Relaxed structures from a DFT study of atomic Cl adsorbed on Si(100)-(2×1), with one F on each dimer atom

They can include metastable forms and reference structures, such as a clean host or a free molecule. Learned potentials proposed many of the starting structures, and made any amorphous part.

A slab (ClF8H16Si56, net moment 1 μB), relaxed in r2SCAN+rVV10 with the first 32 atoms held:
81
Lattice="10.8715 0 0 0 10.8715 0 0 0 27" pbc="T T F"
H 0.805 0.805 5.004
H 6.24 0.804 5
H 1.912 1.912 5.004
H 7.35 1.914 5
H 3.523 3.523 5.004
H 8.957 3.522 5
H 4.63 4.63 5.004
H 10.068 4.632 5
H 0.804 6.24 5
H 6.241 6.241 5.004
H 7.348 7.348 5.004
H 1.914 7.35 5
H 3.522 8.957 5
H 8.959 8.959 5.004
H 4.632 10.068 5
H 10.066 10.066 5.004
Si 0 0 5.927
Si 5.436 0 5.927
Si 2.718 2.718 5.927
Si 8.154 2.718 5.927
Si 0 5.436 5.927
Si 5.436 5.436 5.927
Si 2.718 8.154 5.927
Si 8.154 8.154 5.927
Si 4.077 1.359 7.286
Si 9.513 1.359 7.286
Si 1.359 4.077 7.286
Si 6.795 4.077 7.286
Si 4.077 6.795 7.286
Si 9.513 6.795 7.286
Si 1.359 9.513 7.286
Si 6.795 9.513 7.286
Si 8.14 0.009 8.641
Si 5.452 2.709 8.638
Si 10.852 2.738 8.647
Si 2.71 5.449 8.641
Si 8.176 5.414 8.644
Si 0.01 8.138 8.639
Si 5.414 8.176 8.644
Si 2.736 10.854 8.646
Si 1.359 1.36 9.938
Si 6.795 6.794 9.928
Si 6.799 1.363 10.037
Si 4.091 4.087 9.953
Si 1.355 6.791 10.037
Si 9.503 9.498 9.953
Si 9.512 4.077 10.077
Si 4.076 9.514 10.072
Si 2.72 2.725 11.266
Si 5.457 5.458 11.286
Si 8.132 8.133 11.286
Si 10.865 10.87 11.266
Si 5.442 0.028 11.435
Si 8.145 2.7 11.447
Si 0.018 5.445 11.448
Si 2.691 8.147 11.435
Si 9.568 1.308 12.738
Si 4.026 1.414 12.727
Si 1.411 4.022 12.738
Si 6.729 4.105 12.729
Si 4.093 6.737 12.71
Si 9.485 6.861 12.729
Si 6.853 9.497 12.71
Si 1.304 9.563 12.727
Si 2.22 0.498 13.917
Si 0.515 2.203 13.936
Si 4.923 3.212 13.95
Si 3.213 4.932 13.945
Si 5.631 7.959 13.946
Si 10.377 8.667 13.95
Si 8.658 10.377 13.945
Si 8.233 5.357 14.025
F 9.303 4.286 14.556
F 2.572 0.146 15.44
F 2.833 5.337 15.447
F 7.616 5.973 15.357
F 8.253 10.757 15.447
F 0.223 2.495 15.48
F 5.321 2.823 15.451
F 10.767 8.269 15.451
Cl 4.838 8.752 15.662

A slab (ClF8H16Si56, net moment 1 μB), relaxed in r2SCAN+rVV10 with the first 32 atoms held:
81
Lattice="10.8715 0 0 0 10.8715 0 0 0 27" pbc="T T F"
H 0.805 0.805 5.004
H 6.24 0.804 5
H 1.912 1.912 5.004
H 7.35 1.914 5
H 3.523 3.523 5.004
H 8.957 3.522 5
H 4.63 4.63 5.004
H 10.068 4.632 5
H 0.804 6.24 5
H 6.241 6.241 5.004
H 7.348 7.348 5.004
H 1.914 7.35 5
H 3.522 8.957 5
H 8.959 8.959 5.004
H 4.632 10.068 5
H 10.066 10.066 5.004
Si 0 0 5.927
Si 5.436 0 5.927
Si 2.718 2.718 5.927
Si 8.154 2.718 5.927
Si 0 5.436 5.927
Si 5.436 5.436 5.927
Si 2.718 8.154 5.927
Si 8.154 8.154 5.927
Si 4.077 1.359 7.286
Si 9.513 1.359 7.286
Si 1.359 4.077 7.286
Si 6.795 4.077 7.286
Si 4.077 6.795 7.286
Si 9.513 6.795 7.286
Si 1.359 9.513 7.286
Si 6.795 9.513 7.286
Si 8.135 0.019 8.645
Si 5.457 2.697 8.644
Si 10.862 2.736 8.638
Si 8.163 5.423 8.64
Si 2.696 5.458 8.646
Si 0.021 8.134 8.647
Si 5.419 8.164 8.638
Si 2.731 10.863 8.64
Si 1.368 1.374 9.95
Si 4.077 4.077 9.931
Si 6.78 6.786 9.95
Si 9.513 9.512 9.936
Si 9.519 4.084 10.038
Si 4.07 9.507 10.038
Si 6.795 1.359 10.071
Si 1.359 6.795 10.078
Si 0.007 0.003 11.262
Si 2.738 2.736 11.287
Si 5.418 5.416 11.287
Si 8.152 8.147 11.262
Si 8.181 2.728 11.432
Si 5.427 10.844 11.431
Si 10.855 5.43 11.453
Si 2.724 8.171 11.453
Si 9.569 1.313 12.717
Si 4.016 1.367 12.713
Si 1.391 4.011 12.733
Si 6.787 4.138 12.713
Si 4.143 6.763 12.733
Si 9.46 6.858 12.741
Si 6.841 9.456 12.717
Si 1.296 9.565 12.741
Si 2.206 0.496 13.946
Si 5.166 2.988 13.909
Si 7.658 5.948 13.946
Si 10.341 8.684 13.943
Si 8.634 10.391 13.91
Si 0.491 2.208 13.95
Si 2.625 5.529 14.033
Si 5.945 7.663 13.95
F 1.528 6.626 14.474
F 5.664 2.49 15.343
F 2.609 0.118 15.449
F 8.037 5.545 15.449
F 8.24 10.785 15.411
F 0.097 2.605 15.451
F 5.549 8.057 15.451
F 10.633 8.392 15.487
Cl 3.333 4.826 15.833

A slab (F8H16Si56), relaxed in r2SCAN+rVV10 with the first 32 atoms held:
80
Lattice="10.8715 0 0 0 10.8715 0 0 0 27" pbc="T T F"
H 0.805 0.805 5.004
H 6.24 0.804 5
H 1.912 1.912 5.004
H 7.35 1.914 5
H 3.523 3.523 5.004
H 8.957 3.522 5
H 4.63 4.63 5.004
H 10.068 4.632 5
H 0.804 6.24 5
H 6.241 6.241 5.004
H 7.348 7.348 5.004
H 1.914 7.35 5
H 3.522 8.957 5
H 8.959 8.959 5.004
H 4.632 10.068 5
H 10.066 10.066 5.004
Si 0 0 5.927
Si 5.436 0 5.927
Si 2.718 2.718 5.927
Si 8.154 2.718 5.927
Si 0 5.436 5.927
Si 5.436 5.436 5.927
Si 2.718 8.154 5.927
Si 8.154 8.154 5.927
Si 4.077 1.359 7.286
Si 9.513 1.359 7.286
Si 1.359 4.077 7.286
Si 6.795 4.077 7.286
Si 4.077 6.795 7.286
Si 9.513 6.795 7.286
Si 1.359 9.513 7.286
Si 6.795 9.513 7.286
Si 8.138 0.012 8.643
Si 5.451 2.704 8.646
Si 10.854 2.736 8.642
Si 8.178 5.412 8.636
Si 2.706 5.452 8.643
Si 0.014 8.139 8.647
Si 5.413 8.177 8.642
Si 2.736 10.854 8.643
Si 1.358 1.361 9.934
Si 6.799 6.791 9.912
Si 4.087 4.09 9.952
Si 9.499 9.503 9.952
Si 6.793 1.352 10.056
Si 9.514 4.076 10.064
Si 1.367 6.797 10.056
Si 4.073 9.517 10.071
Si 10.865 0.002 11.262
Si 2.716 2.725 11.262
Si 5.449 5.473 11.271
Si 8.116 8.141 11.271
Si 8.156 2.701 11.441
Si 0.017 5.434 11.441
Si 5.44 0 11.459
Si 2.719 8.15 11.459
Si 9.557 1.299 12.734
Si 4.017 1.415 12.728
Si 1.42 4.033 12.734
Si 6.719 4.097 12.698
Si 4.192 6.801 12.748
Si 9.493 6.871 12.698
Si 6.789 9.398 12.748
Si 1.303 9.572 12.728
Si 2.208 0.511 13.93
Si 0.495 2.223 13.933
Si 4.908 3.231 13.931
Si 3.227 4.983 13.917
Si 10.359 8.682 13.931
Si 8.607 10.363 13.917
Si 7.989 5.601 13.96
Si 5.272 8.318 14.251
F 6.96 6.629 14.716
F 8.736 4.854 15.145
F 2.588 0.13 15.44
F 0.125 2.594 15.445
F 5.311 2.864 15.438
F 2.842 5.351 15.43
F 10.726 8.28 15.438
F 8.238 10.748 15.43
